Relaxed point defects in Sc6TeO12 (R-3)

Each is one defect in a periodic cell, named by the atoms that it adds and removes. Nearby atoms may have rearranged, and its site needn't be the most stable one. Unless it was free, the lattice is the bulk crystal's, which may come from another functional.

Sc in place of one O atom (O71Sc37Te6, charge +1), loosely relaxed in r2SCAN:
114
Lattice="0 -10.6845 -2.9118 -9.2531 -5.3423 2.9118 -9.2531 0 -8.7354" pbc="T T T"
O -10.813 -10.439 -10.57
O -12.71 -11.867 -9.259
O -8.517 -7.076 -9.259
Sc -14.669 -11.347 -8.96
Sc -10.606 -7.04 -8.965
Sc -10.035 -3.377 -8.933
Te -18.478 -16.016 -8.714
Sc -11.412 -10.492 -8.497
Sc -8.052 -8.979 -8.504
O -10.317 -12.243 -8.172
O -16.604 -10.874 -8.211
O -10.086 -8.953 -8.23
O -7.269 -10.827 -8.11
O -11.881 -2.901 -8.143
O -6.301 -7.88 -7.909
O -13.303 -9.539 -7.767
O -12.921 -6.699 -7.781
O -17.459 -14.751 -7.68
O -15.498 -7.801 -7.742
O -8.615 -1.497 -7.7
O -14.74 -14.623 -6.987
O -14.461 -11.805 -6.869
O -12.21 -13.487 -6.79
O -10.41 -6.603 -6.832
O -7.494 -5.717 -6.801
O -9.722 -3.912 -6.825
O -17.356 -9.134 -6.386
O -13.122 -4.373 -6.42
O -6.46 -2.392 -6.396
O -8.438 -12.333 -6.288
O -11.204 -10.512 -6.327
O -8.226 -8.914 -6.287
Sc -10.379 -8.588 -6.192
Sc -6.818 -11.162 -6.056
Sc -16.379 -10.937 -6.051
Sc -15.18 -4.353 -6.105
Sc -10.49 -12.405 -6.033
Sc -6.535 -7.551 -5.956
Sc -5.946 -4.326 -6.048
Sc -11.632 -3.042 -5.996
Te -13.869 -13.346 -5.895
Sc -12.563 -6.227 -5.669
Te -9.226 -5.371 -5.669
Sc -13.138 -10.058 -5.605
Sc -3.755 -9.977 -5.62
Sc -16.001 -7.708 -5.625
Sc -8.355 -1.97 -5.593
O -5.741 -9.46 -5.35
O -12.214 -8.219 -5.386
O -15.048 -9.538 -5.268
O -14.654 -6.224 -5.339
O -5.348 -6.209 -5.224
O -13.306 -14.848 -4.833
O -11.016 -4.896 -4.83
O -8.079 -3.897 -4.811
O -13.12 -12.08 -4.7
Sc -8.123 -9.178 -4.337
O -9.867 -8.293 -4.172
O -5.069 -1.19 -3.999
O -10.501 -12.148 -3.878
O -7.256 -10.983 -3.933
O -5.568 -3.964 -3.933
O -6.865 -7.765 -3.703
O -3.746 -9.82 -3.487
O -13.069 -9.748 -3.467
O -12.738 -6.411 -3.526
O -3.537 -6.499 -3.407
Sc -11.772 -8.165 -3.235
Sc -14.681 -5.952 -3.216
Sc -10.082 -14.088 -3.133
Sc -5.687 -9.8 -3.096
Sc -2.444 -8.269 -3.128
Sc -5.486 -5.999 -3.148
Te -4.537 -2.712 -2.937
Te -9.432 -10.85 -2.828
Sc -6.729 -13.004 -2.727
Sc -3.16 -11.681 -2.662
Sc -12.565 -11.646 -2.678
Sc -11.441 -4.975 -2.716
Sc -7.897 -3.573 -2.711
Sc -2.168 -5.063 -2.644
O -5.251 -11.628 -2.363
Sc -8.56 -7.169 -2.439
O -1.111 -6.866 -2.379
O -7.365 -5.506 -2.354
O -9.953 -3.626 -2.411
O -11.996 -13.572 -2.316
O -10.48 -6.763 -2.253
O -6.158 -2.38 -1.976
O -8.657 -12.232 -1.867
O -8.337 -9.246 -1.918
O -4.019 -4.196 -1.859
O -3.516 -1.441 -1.919
O -10.952 -10.506 -1.807
O -5.623 -9.296 -1.087
O -3.048 -8.214 -1.066
O -5.334 -6.574 -1.099
O -9.822 -14.514 -1.002
O -12.217 -8.324 -1.043
O -1.036 -1.253 -0.958
O -6.529 -13.109 -0.587
O -8.084 -3.72 -0.554
O -11.169 -5.088 -0.523
O -1.89 -5.128 -0.541
O -8.549 -6.985 -0.427
Sc -7.096 -5.556 -0.206
Sc -10.667 -7.042 -0.139
Te -4.645 -8.009 -0.033
Sc -7.974 -8.952 0.196
Sc -3.763 -4.62 0.24
Sc -8.397 -12.675 0.268
O -5.735 -4.17 0.496
O -10.041 -8.924 0.568
O -7.638 -5.555 1.884

Sc in place of one O atom (O71Sc37Te6, charge +3), loosely relaxed in r2SCAN:
114
Lattice="0 -10.6845 -2.9118 -9.2531 -5.3423 2.9118 -9.2531 0 -8.7354" pbc="T T T"
O -10.838 -10.442 -10.602
O -12.726 -11.868 -9.278
O -8.485 -7.082 -9.313
Sc -14.691 -11.373 -8.967
Sc -10.576 -7.051 -9.032
Sc -10.073 -3.382 -8.963
Te -13.863 -8.017 -8.714
Te -9.249 -0.003 -8.73
Sc -7.964 -8.992 -8.611
Sc -11.418 -10.481 -8.531
O -10.031 -8.962 -8.269
O -10.375 -12.272 -8.184
O -7.356 -10.877 -8.154
O -11.945 -2.938 -8.169
O -6.289 -7.799 -7.836
O -17.491 -14.744 -7.723
O -13.256 -9.523 -7.697
O -15.486 -7.783 -7.719
O -12.829 -6.782 -7.676
O -8.653 -1.506 -7.699
O -14.896 -14.623 -6.902
O -14.466 -11.848 -6.893
O -10.237 -6.618 -6.899
O -12.247 -13.639 -6.834
O -7.622 -5.7 -6.793
O -9.778 -3.869 -6.835
O -8.478 -12.431 -6.357
O -11.17 -10.516 -6.368
O -17.376 -9.134 -6.4
O -13.101 -4.454 -6.358
O -6.537 -2.448 -6.366
Sc -10.22 -8.67 -6.294
O -8.227 -9.165 -6.227
Sc -10.555 -12.451 -6.061
Sc -6.984 -11.096 -6.072
Sc -16.37 -10.937 -6.12
Sc -15.192 -4.363 -6.066
Sc -11.706 -3.007 -6.055
Sc -5.954 -4.345 -6.044
Te -13.88 -13.363 -5.887
Sc -6.656 -7.484 -5.914
Te -9.262 -5.395 -5.799
Sc -13.074 -10.039 -5.575
Sc -3.837 -10.016 -5.645
Sc -16.041 -7.72 -5.618
Sc -12.594 -6.315 -5.598
Sc -8.433 -2.033 -5.609
O -15.036 -9.566 -5.271
O -5.826 -9.426 -5.278
O -14.659 -6.265 -5.288
O -11.87 -8.254 -5.176
O -5.393 -6.221 -5.227
O -13.347 -14.863 -4.827
O -12.993 -12.089 -4.784
O -10.871 -5.147 -4.809
O -8.219 -4.161 -4.769
O -8.724 -6.991 -4.735
Sc -7.952 -9.008 -4.234
O -10.43 -12.146 -3.906
O -7.422 -10.907 -3.902
O -5.657 -3.906 -3.939
O -5.151 -1.134 -3.934
O -13.146 -9.774 -3.463
O -3.735 -9.836 -3.505
O -12.803 -6.461 -3.455
O -6.593 -7.802 -3.394
O -3.512 -6.514 -3.445
Sc -10.124 -14.125 -3.155
Sc -2.441 -8.298 -3.152
Sc -14.751 -5.982 -3.167
Sc -11.911 -8.217 -3.065
Sc -5.412 -5.966 -3.073
Sc -5.627 -9.751 -3.036
Te -9.478 -10.75 -2.939
Te -4.629 -2.684 -2.894
Sc -6.78 -12.984 -2.701
Sc -12.588 -11.689 -2.686
Sc -3.194 -11.705 -2.693
Sc -2.185 -5.063 -2.677
Sc -11.446 -5.044 -2.708
Sc -7.925 -3.585 -2.658
O -12.021 -13.607 -2.364
O -5.294 -11.617 -2.361
Sc -8.447 -7.026 -2.414
O -10.434 -6.934 -2.373
O -1.13 -6.872 -2.398
O -9.992 -3.671 -2.401
O -7.248 -5.447 -2.256
O -8.428 -9.157 -2.033
O -8.678 -12.072 -1.886
O -11.009 -10.44 -1.885
O -4.097 -4.228 -1.891
O -6.238 -2.349 -1.921
O -3.572 -1.449 -1.892
O -3.037 -8.251 -1.052
O -9.831 -14.529 -1.041
O -5.616 -9.288 -1.023
O -12.294 -8.298 -0.997
O -5.192 -6.482 -0.969
O -1.055 -1.275 -0.981
O -6.554 -13.116 -0.576
O -11.227 -5.163 -0.59
O -1.919 -5.149 -0.567
O -8.118 -3.719 -0.52
O -8.546 -6.951 -0.411
Sc -10.663 -7.075 -0.158
Sc -7.06 -5.542 -0.133
Sc -8.422 -12.649 0.208
Sc -7.969 -8.933 0.185
Sc -3.797 -4.703 0.243
O -7.351 -10.849 0.503
O -10.04 -8.942 0.535
O -5.733 -4.145 0.554
O -7.629 -5.587 1.919

Sc in place of one O atom (O71Sc37Te6, charge +5), loosely relaxed in r2SCAN:
114
Lattice="0 -10.6845 -2.9118 -9.2531 -5.3423 2.9118 -9.2531 0 -8.7354" pbc="T T T"
O -10.731 -10.624 -10.438
Sc -10.083 -8.672 -10.275
O -11.934 -8.45 -9.428
O -12.804 -11.896 -9.25
O -8.892 -7.514 -9.093
Sc -14.721 -11.361 -8.963
Sc -10.051 -3.305 -8.942
Te -13.861 -8.056 -8.686
Sc -10.842 -6.725 -8.596
Sc -11.578 -10.608 -8.453
Sc -7.529 -9.013 -8.53
O -10.392 -12.278 -8.183
O -7.328 -10.947 -8.187
O -11.969 -2.861 -8.17
O -16.644 -10.923 -8.129
O -8.661 -1.678 -7.786
O -15.466 -7.779 -7.72
O -6.164 -7.668 -7.714
O -12.821 -6.742 -7.703
O -17.494 -14.918 -7.636
O -13.375 -9.587 -7.649
O -12.255 -13.601 -6.873
O -14.535 -11.91 -6.91
O -9.877 -3.942 -6.886
O -14.92 -14.635 -6.788
O -7.691 -5.659 -6.841
O -10.31 -6.674 -6.701
O -11.013 -10.305 -6.487
O -8.169 -9.104 -6.534
O -8.485 -12.441 -6.385
O -17.363 -9.22 -6.351
O -13.126 -4.441 -6.371
O -6.534 -2.494 -6.394
Sc -10.548 -12.358 -6.052
Sc -16.33 -11.005 -5.968
Sc -7.106 -10.996 -6.048
Sc -15.17 -4.419 -6.048
Sc -5.969 -4.408 -6.021
Sc -11.694 -3.045 -6.04
Te -18.448 -5.507 -5.867
Te -13.818 -13.32 -5.849
Sc -9.991 -8.609 -5.781
Te -9.24 -5.345 -5.762
Sc -3.842 -10.067 -5.66
Sc -12.998 -9.929 -5.568
Sc -15.984 -7.818 -5.59
Sc -6.776 -7.723 -5.6
Sc -8.414 -2.019 -5.581
Sc -12.559 -6.274 -5.523
O -15.01 -9.65 -5.274
O -5.787 -9.554 -5.298
O -14.65 -6.289 -5.28
O -5.407 -6.265 -5.307
O -11.951 -8.195 -5.214
O -12.79 -11.989 -4.91
O -13.254 -14.798 -4.787
O -8.674 -6.878 -4.764
O -10.849 -5.049 -4.77
O -8.209 -4.082 -4.798
O -10.295 -11.852 -3.969
O -7.68 -10.877 -3.973
O -5.669 -3.911 -3.939
O -5.175 -1.13 -3.936
O -9.79 -9.067 -3.824
O -3.527 -6.326 -3.557
O -3.834 -9.743 -3.468
Sc -2.719 -8.116 -3.458
O -6.527 -7.806 -3.462
O -13.134 -9.699 -3.448
O -12.737 -6.438 -3.427
Sc -10.081 -14.004 -3.195
Sc -5.968 -9.734 -3.156
Sc -14.705 -6.09 -3.151
Sc -5.497 -5.993 -3.171
Sc -11.749 -8.243 -3.068
Te -9.245 -10.658 -2.912
Te -4.651 -2.66 -2.906
Sc -12.564 -11.54 -2.794
Sc -6.755 -13.11 -2.737
Sc -3.354 -11.659 -2.715
Sc -11.392 -5.024 -2.662
Sc -2.209 -4.928 -2.741
Sc -7.936 -3.62 -2.679
Sc -8.416 -7.365 -2.649
O -12.021 -13.511 -2.49
O -5.407 -11.619 -2.373
O -1.201 -6.925 -2.425
O -10.379 -6.852 -2.338
O -7.34 -5.556 -2.345
O -10.033 -3.531 -2.346
O -8.689 -12.251 -1.982
O -10.833 -10.417 -1.883
O -4.096 -4.165 -1.87
O -6.27 -2.387 -1.907
O -3.645 -1.399 -1.874
O -8.167 -9.488 -1.836
O -5.473 -9.317 -1.066
O -5.066 -6.583 -1.065
O -12.263 -8.298 -0.972
O -1.078 -1.268 -1.036
O -9.919 -14.52 -0.786
O -6.573 -13.173 -0.558
O -1.948 -5.037 -0.595
O -8.467 -7.108 -0.53
O -11.142 -5.108 -0.516
O -8.139 -3.827 -0.533
Sc -7.089 -5.642 -0.262
Sc -10.565 -7.043 -0.247
Sc -8.354 -12.491 -0.025
Sc -3.846 -4.572 0.219
Sc -7.971 -8.953 0.265
O -5.778 -4.227 0.548
O -10.008 -8.913 0.566
O -7.633 -5.603 1.849

Sc in place of one O atom (O71Sc37Te6, charge -1), loosely relaxed in r2SCAN:
114
Lattice="0 -10.6845 -2.9118 -9.2531 -5.3423 2.9118 -9.2531 0 -8.7354" pbc="T T T"
Sc -10.018 -8.973 -10.134
O -12.883 -11.992 -9.237
O -8.587 -7.135 -9.126
Sc -10.005 -3.335 -8.95
Sc -14.744 -11.288 -8.918
Sc -7.537 -8.904 -8.564
Sc -10.608 -6.761 -8.514
O -10.346 -12.216 -8.3
O -7.303 -10.896 -8.286
Sc -11.66 -10.613 -8.332
O -10.459 -8.852 -8.232
O -11.9 -2.818 -8.196
O -16.675 -10.915 -8.14
O -8.531 -1.769 -7.852
O -12.723 -6.641 -7.803
O -17.287 -14.517 -7.692
O -13.416 -9.673 -7.713
O -15.358 -7.748 -7.738
O -6.119 -7.757 -7.641
O -12.277 -13.278 -6.9
O -14.839 -14.578 -6.81
O -14.619 -11.875 -6.823
O -9.82 -3.927 -6.837
O -7.656 -5.687 -6.746
O -8.161 -9.172 -6.612
O -10.346 -6.62 -6.578
O -13.205 -4.358 -6.466
O -8.513 -12.361 -6.392
O -17.307 -9.167 -6.436
O -6.387 -2.415 -6.444
O -11.158 -10.501 -6.316
Sc -7.145 -10.929 -6.124
Sc -15.216 -4.32 -6.068
Sc -10.52 -12.394 -6.046
Sc -16.414 -10.975 -5.964
Sc -10.043 -8.665 -5.953
Sc -6.027 -4.371 -5.99
Sc -11.693 -3.062 -6.036
Te -13.809 -13.279 -5.824
Sc -3.895 -10.091 -5.687
Sc -8.356 -1.986 -5.685
Sc -13.053 -9.966 -5.565
Sc -15.891 -7.801 -5.638
Sc -6.825 -7.727 -5.583
Sc -12.549 -6.223 -5.647
Te -9.218 -5.293 -5.579
O -5.851 -9.557 -5.335
O -12.053 -8.208 -5.309
O -14.652 -6.187 -5.326
O -15.037 -9.63 -5.224
O -5.437 -6.242 -5.239
O -13.185 -14.814 -4.868
O -7.903 -3.791 -4.865
O -12.896 -12.003 -4.763
O -8.642 -7.457 -4.756
O -11.271 -4.836 -4.804
O -7.738 -10.908 -4
O -10.15 -9.403 -3.963
O -10.245 -12.085 -3.925
O -5.521 -3.93 -3.927
O -5.159 -1.105 -3.937
O -4.016 -9.78 -3.595
O -12.753 -6.516 -3.451
O -13.142 -9.746 -3.411
Sc -2.674 -8.344 -3.381
O -6.414 -7.781 -3.379
O -3.522 -6.483 -3.427
Sc -10.146 -14.109 -3.16
Sc -6.066 -9.745 -3.158
Sc -11.796 -8.286 -3.165
Sc -14.664 -6.019 -3.203
Sc -5.472 -5.962 -3.11
Te -9.328 -10.738 -2.928
Te -4.589 -2.641 -2.91
Sc -6.801 -13.051 -2.723
Sc -12.655 -11.607 -2.685
Sc -8.366 -7.355 -2.74
Sc -11.39 -5.114 -2.736
Sc -2.155 -5.071 -2.651
Sc -7.931 -3.542 -2.744
Sc -3.444 -11.606 -2.602
O -12.104 -13.586 -2.485
O -7.425 -5.496 -2.481
O -10.019 -3.631 -2.452
O -5.457 -11.573 -2.372
O -10.351 -6.914 -2.443
O -1.314 -7.187 -2.107
O -8.342 -9.403 -1.98
O -8.617 -12.16 -1.873
O -3.969 -4.133 -1.881
O -6.228 -2.411 -1.923
O -3.638 -1.389 -1.851
O -10.86 -10.656 -1.79
O -2.4 -10 -1.672
O -0.97 -1.386 -1.156
O -9.985 -14.467 -1.026
O -5.917 -9.336 -1.008
O -12.231 -8.248 -1.024
O -5.311 -6.319 -1.029
O -6.541 -13.086 -0.582
O -8.431 -7.091 -0.563
O -11.176 -5.202 -0.56
O -1.869 -5.048 -0.57
O -8.163 -3.758 -0.579
Sc -10.51 -7.13 -0.32
Sc -7.116 -5.556 -0.316
Te -4.6 -8.014 -0.168
Sc -8.349 -12.576 0.141
Sc -7.841 -8.957 0.163
Sc -3.836 -4.604 0.211
O -9.968 -9.01 0.476
O -5.798 -4.13 0.508
O -7.626 -5.529 1.804
Te -9.202 -5.545 2.805

Sc in place of one O atom (O71Sc37Te6, charge -3), loosely relaxed in r2SCAN:
114
Lattice="0 -10.6845 -2.9118 -9.2531 -5.3423 2.9118 -9.2531 0 -8.7354" pbc="T T T"
O -11.02 -10.474 -10.519
Sc -10.119 -8.735 -10.362
O -8.778 -7.117 -9.546
O -15.665 -13.143 -9.259
O -12.782 -11.925 -9.244
Sc -14.635 -11.278 -8.875
Sc -10.003 -3.327 -8.852
Sc -7.794 -8.952 -8.585
Sc -10.689 -6.755 -8.53
Sc -11.44 -10.61 -8.388
O -10.261 -8.854 -8.352
O -7.32 -10.905 -8.238
O -10.377 -12.31 -8.134
O -16.576 -10.901 -8.144
O -11.97 -2.882 -8.127
O -17.448 -14.723 -7.809
O -13.279 -9.688 -7.808
O -15.297 -7.844 -7.771
O -6.765 -7.499 -7.775
O -12.723 -6.667 -7.815
O -8.703 -1.549 -7.818
O -7.767 -5.377 -6.856
O -14.983 -14.614 -6.778
O -12.332 -13.432 -6.805
O -14.531 -11.801 -6.785
O -9.87 -3.803 -6.741
O -10.318 -6.603 -6.596
O -8.189 -9.27 -6.549
O -6.51 -2.382 -6.49
O -11.045 -10.43 -6.403
O -17.332 -9.087 -6.431
O -13.184 -4.412 -6.409
O -8.554 -12.351 -6.302
Sc -7.151 -10.967 -6.099
Sc -16.403 -11.032 -5.975
Sc -15.166 -4.419 -6.001
Sc -6.077 -4.307 -6.05
Sc -10.659 -12.367 -5.941
Sc -10.02 -8.655 -5.936
Sc -11.74 -3.056 -5.936
Te -13.882 -13.288 -5.688
Sc -3.834 -10.138 -5.737
Sc -13.041 -9.966 -5.664
Sc -6.851 -7.809 -5.666
Sc -15.919 -7.744 -5.664
Sc -12.514 -6.273 -5.617
Te -9.228 -5.23 -5.573
Sc -8.393 -1.954 -5.607
O -5.765 -9.562 -5.377
O -5.524 -6.257 -5.408
O -15.03 -9.591 -5.299
O -12.003 -8.234 -5.335
O -14.572 -6.243 -5.27
O -13.201 -15.312 -4.855
O -12.535 -11.764 -4.833
O -8.614 -7.459 -4.765
O -11.234 -4.882 -4.763
O -7.929 -3.743 -4.767
O -7.673 -10.762 -4.02
O -10.039 -12.123 -3.883
O -10.149 -9.416 -3.948
O -5.513 -3.988 -3.944
O -5.305 -1.26 -3.934
O -3.623 -6.252 -3.625
O -3.881 -9.74 -3.466
Sc -2.832 -8.074 -3.524
O -12.731 -6.6 -3.496
O -13.223 -9.644 -3.413
O -6.397 -7.809 -3.411
Sc -5.962 -9.769 -3.164
Sc -11.788 -8.301 -3.16
Sc -5.565 -5.971 -3.201
Sc -10.141 -14.065 -3.072
Sc -14.626 -5.965 -3.133
Te -9.251 -10.707 -2.913
Te -4.628 -2.697 -2.904
Sc -12.693 -11.492 -2.821
Sc -6.681 -13.098 -2.704
Sc -8.37 -7.358 -2.745
Sc -11.413 -5.148 -2.697
Sc -8.03 -3.525 -2.67
O -12.198 -13.549 -2.63
Sc -3.307 -11.672 -2.647
Sc -2.206 -5.065 -2.607
O -7.473 -5.495 -2.465
O -5.356 -11.62 -2.396
O -10.348 -6.936 -2.4
O -10.07 -3.627 -2.342
O -8.357 -9.329 -1.956
O -8.319 -12.008 -1.893
O -6.256 -2.524 -1.871
O -3.733 -1.386 -1.861
O -10.795 -10.733 -1.782
O -2.093 -7.167 -1.774
O -3.957 -4.115 -1.82
O -5.884 -9.388 -1.055
O -5.315 -6.356 -1.118
O -1.13 -1.567 -1.097
O -12.241 -8.267 -0.995
O -10.073 -13.662 -0.83
O -8.424 -7.092 -0.512
O -1.823 -4.985 -0.508
O -11.048 -5.209 -0.371
O -8.17 -3.809 -0.418
Sc -10.491 -7.199 -0.278
Sc -7.06 -5.603 -0.3
Te -4.582 -8.049 -0.222
Sc -8.204 -12.594 0.034
Sc -7.835 -8.984 0.177
Sc -3.804 -4.614 0.255
O -9.946 -9.099 0.416
O -5.759 -4.192 0.541
O -7.373 -5.837 1.847
Te -9.15 -5.556 2.556

Sc in place of one O atom (O71Sc37Te6, charge +2, atomic moments summing to 0.8 μB), loosely relaxed in r2SCAN:
114
Lattice="0 -10.6845 -2.9118 -9.2531 -5.3423 2.9118 -9.2531 0 -8.7354" pbc="T T T"
O -10.816 -10.432 -10.576
O -12.707 -11.853 -9.267
O -8.521 -7.073 -9.27
Sc -14.672 -11.349 -8.966
Sc -10.607 -7.041 -9.003
Sc -10.052 -3.359 -8.976
Te -18.477 -16.009 -8.712
Sc -11.408 -10.466 -8.502
Sc -8.039 -8.966 -8.506
O -10.326 -12.233 -8.174
O -16.597 -10.879 -8.204
O -10.081 -8.932 -8.226
O -11.907 -2.896 -8.161
O -7.278 -10.827 -8.106
O -6.298 -7.813 -7.917
O -13.29 -9.534 -7.754
O -12.886 -6.71 -7.77
O -17.462 -14.741 -7.68
O -15.484 -7.802 -7.721
O -8.604 -1.479 -7.69
O -14.765 -14.623 -6.968
O -14.434 -11.807 -6.886
O -9.75 -3.839 -6.867
O -12.207 -13.535 -6.808
O -10.355 -6.569 -6.826
O -7.576 -5.745 -6.742
O -17.364 -9.142 -6.379
O -13.105 -4.381 -6.397
O -6.478 -2.411 -6.37
O -8.436 -12.374 -6.315
O -11.185 -10.504 -6.321
O -8.219 -8.909 -6.295
Sc -10.361 -8.592 -6.192
Sc -16.375 -10.959 -6.092
Sc -15.186 -4.355 -6.094
Sc -10.501 -12.416 -6.035
Sc -6.829 -11.186 -6.045
Sc -5.908 -4.329 -6.039
Sc -11.673 -2.98 -6.025
Te -13.861 -13.348 -5.901
Sc -6.503 -7.593 -5.944
Te -9.261 -5.292 -5.781
Sc -12.593 -6.243 -5.656
Sc -13.132 -10.06 -5.61
Sc -3.764 -9.983 -5.618
Sc -16.011 -7.725 -5.609
Sc -8.366 -1.945 -5.591
O -12.193 -8.22 -5.383
O -5.756 -9.474 -5.348
O -14.66 -6.237 -5.322
O -15.065 -9.581 -5.242
O -5.343 -6.211 -5.245
O -13.322 -14.847 -4.827
O -10.935 -4.947 -4.819
O -8.146 -3.98 -4.809
O -13.07 -12.085 -4.727
Sc -8.117 -9.166 -4.344
O -9.822 -8.206 -4.187
O -5.075 -1.192 -3.994
O -10.483 -12.148 -3.877
O -7.281 -10.989 -3.935
O -5.6 -3.958 -3.933
O -6.855 -7.758 -3.703
O -3.764 -9.814 -3.489
O -13.063 -9.741 -3.471
O -12.732 -6.404 -3.524
O -3.537 -6.498 -3.417
Sc -11.753 -8.158 -3.233
Sc -14.684 -5.954 -3.199
Sc -10.083 -14.086 -3.124
Sc -5.703 -9.796 -3.081
Sc -2.452 -8.272 -3.135
Sc -5.481 -5.999 -3.146
Te -4.545 -2.717 -2.935
Te -9.426 -10.846 -2.833
Sc -6.727 -13.008 -2.722
Sc -3.168 -11.67 -2.68
Sc -12.551 -11.648 -2.687
Sc -2.176 -5.06 -2.657
Sc -11.435 -4.984 -2.682
Sc -7.907 -3.595 -2.68
O -5.259 -11.622 -2.361
Sc -8.55 -7.181 -2.423
O -1.119 -6.868 -2.383
O -9.961 -3.627 -2.395
O -12.002 -13.576 -2.322
O -7.36 -5.518 -2.344
O -10.476 -6.771 -2.231
O -6.163 -2.382 -1.97
O -8.654 -12.226 -1.869
O -8.317 -9.254 -1.922
O -4.034 -4.209 -1.868
O -3.52 -1.446 -1.92
O -10.949 -10.497 -1.816
O -5.625 -9.293 -1.072
O -3.045 -8.226 -1.066
O -5.317 -6.566 -1.082
O -9.819 -14.506 -1.001
O -12.228 -8.332 -1.044
O -1.035 -1.248 -0.958
O -6.527 -13.111 -0.583
O -8.082 -3.728 -0.552
O -11.179 -5.089 -0.522
O -1.891 -5.125 -0.546
O -8.54 -6.993 -0.413
Sc -7.088 -5.563 -0.191
Sc -10.67 -7.042 -0.137
Te -4.636 -8.01 -0.023
Sc -7.964 -8.951 0.198
Sc -3.766 -4.629 0.24
Sc -8.405 -12.684 0.252
O -5.729 -4.175 0.512
O -10.04 -8.925 0.555
O -7.637 -5.55 1.889

Sc in place of one O atom (O71Sc37Te6, charge +4, atomic moments summing to 0.8 μB), loosely relaxed in r2SCAN:
114
Lattice="0 -10.6845 -2.9118 -9.2531 -5.3423 2.9118 -9.2531 0 -8.7354" pbc="T T T"
O -10.825 -10.562 -10.503
Sc -9.999 -8.749 -10.104
O -12.795 -11.92 -9.274
O -8.575 -7.273 -9.305
Sc -10.062 -3.298 -8.988
Sc -14.692 -11.307 -8.945
Sc -10.657 -6.657 -8.556
Sc -7.542 -8.957 -8.491
Sc -11.511 -10.671 -8.353
O -10.603 -8.783 -8.277
O -10.364 -12.345 -8.183
O -16.619 -10.873 -8.165
O -7.307 -10.904 -8.175
O -11.978 -2.869 -8.203
O -13.357 -9.631 -7.798
O -12.71 -6.721 -7.834
O -8.702 -1.639 -7.783
O -15.419 -7.737 -7.696
O -6.147 -7.709 -7.669
O -17.487 -14.932 -7.647
O -12.275 -13.594 -6.88
O -7.703 -5.639 -6.86
O -9.909 -3.997 -6.944
O -14.946 -14.59 -6.81
O -14.493 -11.843 -6.848
O -10.284 -6.671 -6.628
O -8.178 -9.084 -6.509
O -8.484 -12.419 -6.378
O -11.159 -10.54 -6.351
O -17.367 -9.158 -6.404
O -13.119 -4.465 -6.408
O -6.52 -2.444 -6.403
Sc -15.163 -4.39 -6.071
Sc -11.702 -3.058 -6.076
Sc -10.545 -12.464 -6.026
Sc -16.384 -10.977 -6.023
Sc -7.115 -10.966 -6.03
Sc -10.157 -8.762 -6.048
Sc -5.997 -4.382 -6.046
Te -13.828 -13.33 -5.838
Sc -3.865 -10.084 -5.678
Te -9.232 -5.324 -5.744
Sc -13.096 -10.023 -5.61
Sc -15.992 -7.775 -5.602
Sc -6.809 -7.702 -5.574
Sc -12.549 -6.302 -5.583
Sc -8.381 -1.968 -5.581
O -15.054 -9.603 -5.284
O -5.795 -9.544 -5.283
O -12.046 -8.254 -5.325
O -14.647 -6.251 -5.294
O -5.447 -6.231 -5.294
O -13.281 -14.869 -4.836
O -12.834 -12.061 -4.829
O -10.855 -5.02 -4.774
O -8.204 -4.014 -4.838
O -8.598 -6.777 -4.705
O -10.252 -11.973 -3.954
O -9.896 -9.181 -3.995
O -7.679 -10.915 -3.942
O -5.703 -3.875 -3.945
O -5.172 -1.102 -3.937
O -13.165 -9.731 -3.481
Sc -2.675 -8.178 -3.479
O -12.729 -6.479 -3.485
O -3.547 -6.384 -3.542
O -3.868 -9.724 -3.413
O -6.515 -7.785 -3.445
Sc -10.096 -14.045 -3.195
Sc -11.751 -8.302 -3.16
Sc -14.679 -6.036 -3.166
Sc -5.512 -5.956 -3.164
Sc -6.009 -9.725 -3.143
Te -9.293 -10.664 -2.947
Te -4.655 -2.642 -2.921
Sc -12.629 -11.568 -2.771
Sc -6.794 -13.04 -2.71
Sc -3.373 -11.667 -2.688
Sc -8.411 -7.318 -2.665
Sc -11.393 -5.083 -2.68
Sc -2.25 -4.938 -2.743
Sc -7.909 -3.587 -2.69
O -12.048 -13.551 -2.511
O -10.393 -6.913 -2.372
O -7.373 -5.511 -2.365
O -10.008 -3.62 -2.361
O -5.418 -11.585 -2.346
O -1.402 -7.083 -2.159
O -8.712 -12.169 -1.883
O -10.892 -10.453 -1.916
O -8.293 -9.405 -1.912
O -4.104 -4.164 -1.906
O -6.257 -2.359 -1.9
O -3.651 -1.393 -1.874
O -1.075 -1.274 -1.079
O -5.798 -9.278 -1.032
O -12.287 -8.306 -1.008
O -5.234 -6.418 -1.04
O -9.897 -14.517 -0.86
O -1.941 -5.009 -0.641
O -6.58 -13.138 -0.519
O -8.47 -7.065 -0.535
O -11.167 -5.146 -0.542
O -8.139 -3.763 -0.536
Sc -10.572 -7.08 -0.285
Sc -7.11 -5.576 -0.268
Te -4.669 -8.013 -0.06
Sc -8.334 -12.487 0.085
Sc -7.931 -8.928 0.193
Sc -3.858 -4.606 0.18
O -10.009 -8.941 0.5
O -5.785 -4.157 0.551
O -7.631 -5.599 1.846
Te -9.222 -5.488 2.824
